Relaxed surfaces of TlSb3S5 (P21/c)

Miller indices refer to the conventional cell with roughly a = 7.2 Å, b = 15.5 Å, c = 8.9 Å, beta = 113.5°. A slab's termination, or an adsorbate's site, needn't be the most stable one. Unless it was free, the lattice is the bulk crystal's, which may come from another functional.

A (10-1) slab (40 S, 24 Sb and 8 Tl atoms), relaxed in r2SCAN+rVV10:
72
Lattice="8.992 0 0 0 15.5655 0 0 0 29.4318" pbc="T T F"
S 3.246 5.919 7.126
Sb 0.97 6.732 7.517
S 6.728 6.769 8.005
Sb 4.468 7.795 8.286
S 1.627 8.729 8.922
S 6.287 3.416 9.06
S 0.513 5.308 9.437
Tl 3.216 3.615 9.503
Sb 7.763 9.972 9.48
S 5.297 10.389 10.013
Sb 6.981 5.549 10.101
Tl 2.36 12.111 10.207
S 0.257 1.915 10.449
S 8.546 12.036 10.367
Sb 6.82 1.429 10.513
S 4.252 6.802 10.485
Sb 1.544 7.662 11.173
S 3.67 0.832 11.363
S 8.084 8.483 11.438
Sb 1.19 15.472 11.625
Sb 4.934 9.311 12.161
S 2.482 9.78 12.174
S 7.625 14.564 12.346
S 3.198 4.23 12.522
S 6.47 2.477 12.713
Sb 4.843 13.527 12.668
Tl 0.158 4.144 12.843
Tl 8.628 11.338 13.244
S 2.372 13.03 13.314
Sb 4.033 2.057 13.433
S 5.578 11.326 13.591
S 1.193 0.963 13.812
S 6.218 5.831 13.79
Sb 3.815 6.277 13.924
Sb 7.59 0.114 14.496
S 0.638 6.961 14.675
S 5.118 14.743 14.756
Sb 7.158 7.896 14.936
Sb 1.941 14.06 15.507
S 4.564 8.745 15.619
S 8.53 13.614 15.642
S 0.178 3.543 15.84
Sb 1.723 9.84 15.998
S 3.385 5.247 16.118
Tl 6.12 3.556 16.188
Tl 5.598 11.926 16.588
S 8.278 10.259 16.719
Sb 0.914 5.744 16.764
S 2.558 12.013 16.909
S 7.123 6.781 17.086
Sb 0.822 1.529 17.27
S 3.274 1.997 17.257
Sb 4.566 7.689 17.806
S 6.664 0.7 17.994
S 2.086 8.615 18.069
Sb 4.213 15.445 18.259
Sb 7.928 9.212 18.919
S 1.504 14.585 18.947
S 5.5 9.698 18.983
S 6.202 4.253 19.064
Tl 3.396 4.328 19.225
Sb 7.767 13.332 19.331
S 0.459 2.606 19.419
Tl 2.54 11.397 19.929
Sb 6.985 2.19 19.952
S 5.243 13.091 19.995
S 8.461 11.198 20.372
S 4.129 0.946 20.51
Sb 1.289 0.012 21.146
S 8.02 14.552 21.427
Sb 4.786 14.515 21.914
S 2.51 13.702 22.305

A (11-1) slab (40 S, 24 Sb and 8 Tl atoms), relaxed in r2SCAN+rVV10 with the first 32 atoms held:
72
Lattice="8.992 0 0 -2.9292 16.9191 0 0 0 26.7209" pbc="T T F"
S 3.516 1.092 11.088
S 4.331 16.204 11.386
Sb 1.041 0.411 11.501
S 0.251 2.778 11.512
S 2.444 9.378 11.496
S -0.756 14.199 11.539
Sb 7.662 6.508 11.593
Sb 1.702 15.147 11.669
Tl 6.216 2.624 11.781
S 2.668 12.813 11.878
Sb 5.085 13.303 11.95
Tl -0.255 10.939 12.12
S 5.204 7.258 12.186
S 5.71 10.851 12.418
Sb 2.054 7.583 13.117
S 3.293 3.748 13.301
S -0.364 7.973 13.42
Sb 0.875 4.138 13.604
S 6.211 0.87 14.303
S 6.717 4.463 14.535
Tl 3.184 0.783 14.601
Sb 3.907 15.338 14.771
S -2.668 15.827 14.842
Tl 5.705 9.098 14.94
Sb 4.259 5.214 15.128
Sb -1.702 13.494 15.052
S 0.485 2.343 15.225
S 2.679 8.944 15.209
Sb 1.888 11.31 15.219
S 0.756 14.442 15.182
S 4.661 12.437 15.335
S -0.587 10.629 15.633
S 0.306 6.49 7.186
Sb 7.037 7.097 7.865
S 3.341 3.421 8.052
S 3.797 6.964 8.378
Tl 0.278 3.398 8.487
Sb 3.884 1.007 8.649
S 6.306 1.505 8.732
S 6.565 5.013 9.036
Sb 1.511 7.784 8.987
Tl 2.476 11.845 8.989
Sb 4.359 16.111 8.958
S 0.744 0.191 9.107
S -0.328 11.421 9.177
Sb -1.069 13.69 9.159
S 1.792 15.006 9.236
S 5.44 13.157 9.548
Sb 4.083 4.983 9.785
S -1.304 8.37 9.97
S 1.279 5.989 10.612
Sb 4.871 9.229 10.762
Sb 7.05 2.492 15.959
S 1.65 5.732 16.109
S 4.233 3.351 16.751
Sb -1.154 6.739 16.936
S 3.552 15.483 17.173
S 3.257 0.301 17.543
S -1.792 13.635 17.485
S 2.185 11.531 17.614
Sb 1.069 14.951 17.562
Sb 1.418 3.938 17.733
S 5.356 6.708 17.685
Tl -2.476 16.796 17.731
Sb 4.633 12.53 17.762
S 5.615 10.216 17.988
Sb -0.955 10.714 18.072
Tl 2.651 8.324 18.234
S 8.124 4.758 18.343
S -0.412 8.3 18.669
Sb 4.885 4.624 18.856
S 2.623 5.232 19.535

A (12-1) slab (60 S, 36 Sb and 12 Tl atoms), relaxed in r2SCAN+rVV10 with the first 44 atoms held:
108
Lattice="8.992 0 0 3.1336 20.4492 0 0 0 29.6435" pbc="T T F"
Sb 4.175 19.576 11.422
S 0.251 1.383 12.138
Tl 2.776 10.693 12.247
Tl 6.216 1.155 12.349
S 1.299 4.701 12.255
S 7.693 7.148 12.341
S 8.741 10.466 12.458
Sb 7.951 12.721 13.175
Sb 7.662 4.919 13.328
Sb 4.919 7.753 13.297
S 5.476 11.948 13.366
S 10.724 13.762 13.621
Sb 4.361 14.855 13.666
Sb 9.969 16.699 13.948
S 3.293 1.775 14.134
S 5.204 5.458 14.118
S 2.444 7.687 14.092
S 6.819 15.721 14.073
S 3.395 17.145 14.162
S 9.345 19.178 14.233
Sb 0.875 2.057 14.54
Tl 6.318 19.006 14.491
Sb 2.054 5.49 15.103
Tl 8.737 8.991 15.153
S 5.71 8.819 15.411
S 6.717 2.089 15.526
S 8.628 5.772 15.509
S 2.668 10.852 15.481
S 8.236 12.276 15.571
S 3.619 20.31 15.552
Sb 5.085 11.298 15.695
Sb 10.694 13.141 15.978
S 4.331 14.235 16.023
Sb 4.259 2.629 16.316
S 9.579 16.049 16.278
Sb 10.135 20.244 16.346
Sb 7.104 15.276 16.469
S 6.313 17.531 17.185
S 4.228 0.4 17.303
Tl 5.705 6.392 17.295
S 1.63 2.847 17.388
Tl 3.286 17.304 17.396
S 2.679 6.165 17.506
Sb 1.888 8.421 18.222
S 4.751 11.639 7.436
Tl 8.597 14.962 7.395
S 5.77 14.746 7.462
Sb 2.288 12.106 8.19
Sb 5.032 16.878 8.169
Sb 4.696 9.427 8.321
S 2.55 16.165 8.315
S 7.897 18.036 8.543
Sb 10.487 19.163 8.649
Sb 3.957 0.56 8.836
S 8.494 11.831 8.804
S 3.4 3.05 9.003
S 2.337 9.752 8.999
S 6.376 0.993 9.101
S 9.353 6.129 9.117
S 3.92 20.095 9.07
Tl 9.316 2.854 9.435
Sb 7.086 6.505 9.921
Tl 5.93 13.318 9.996
Sb 8.142 9.896 10.089
S 3.849 6.349 10.423
S 2.803 13.082 10.377
S 6.601 4.181 10.487
S 5.673 9.974 10.539
S 8.729 15.119 10.454
Sb 11.156 15.576 10.633
S 5.314 16.647 10.627
Sb 7.751 17.451 10.889
S 10.501 18.522 10.997
Sb 4.107 4 11.14
Sb 1.541 6.893 11.229
S 6.701 20.366 11.166
Sb 1.388 0.655 18.414
Sb 7.814 3.547 18.503
S 8.354 7.631 18.477
S 4.554 9.475 18.647
Sb 7.304 10.546 18.754
S 9.741 11.35 19.016
Sb 3.899 12.421 19.01
S 9.382 18.023 19.104
S 8.073 1.199 19.22
S 5.32 3.366 19.156
S 6.326 12.878 19.19
S 3.26 14.915 19.266
Tl 9.125 14.679 19.648
Sb 6.913 18.101 19.555
Sb 4.835 1.043 19.723
Tl 2.605 4.694 20.208
S 2.568 1.419 20.526
S 5.545 6.555 20.543
S 8.521 4.497 20.641
S 2.143 7.902 20.573
S 3.726 18.245 20.644
Sb 7.964 6.988 20.808
S 6.56 16.166 20.839
Sb 4.567 8.834 20.995
S 7.158 9.961 21.101
S 3.513 11.832 21.329
Sb 10.358 18.57 21.322
Sb 10.023 11.119 21.475
Sb 3.775 15.891 21.453
Tl 6.458 13.034 22.248
S 9.285 13.251 22.181
S 10.304 16.358 22.207

A (010) slab (20 S, 12 Sb and 4 Tl atoms), relaxed in r2SCAN+rVV10:
36
Lattice="7.2492 0 0 -3.6158 8.2252 0 0 0 30.1602" pbc="T T F"
Sb 4.299 6.47 7.437
S 3.725 4.152 8.094
S 2.371 7.314 8.539
Sb 3.141 0.918 8.838
Sb 1.645 4.794 9.293
S -1.335 6.826 9.279
S 1.169 2.128 9.463
S 4.518 0.972 10.909
Tl -1.666 3.828 10.882
Tl 3.716 7.998 11.313
S 2.734 5.013 11.497
S -0.65 6.28 12.609
Sb 3.341 0.591 13.109
S 0.381 2.754 13.083
Sb 1.229 5.018 13.564
S 4.219 3.237 14.112
S 1.819 8.201 14.227
Sb -2.586 5.918 15.005
Sb 6.219 2.308 15.155
S 1.815 0.024 15.933
S -0.586 4.988 16.048
Sb 2.404 3.207 16.597
S 3.253 5.471 17.077
Sb 0.293 7.635 17.051
S 4.284 1.945 17.552
S 0.899 3.212 18.663
Tl -0.083 0.228 18.847
Tl 5.299 4.397 19.278
S -0.885 7.253 19.251
S 2.464 6.097 20.698
S 4.969 1.399 20.881
Sb 1.988 3.432 20.867
Sb 0.492 7.308 21.322
S 1.262 0.911 21.621
S -0.092 4.073 22.067
Sb -0.666 1.755 22.723
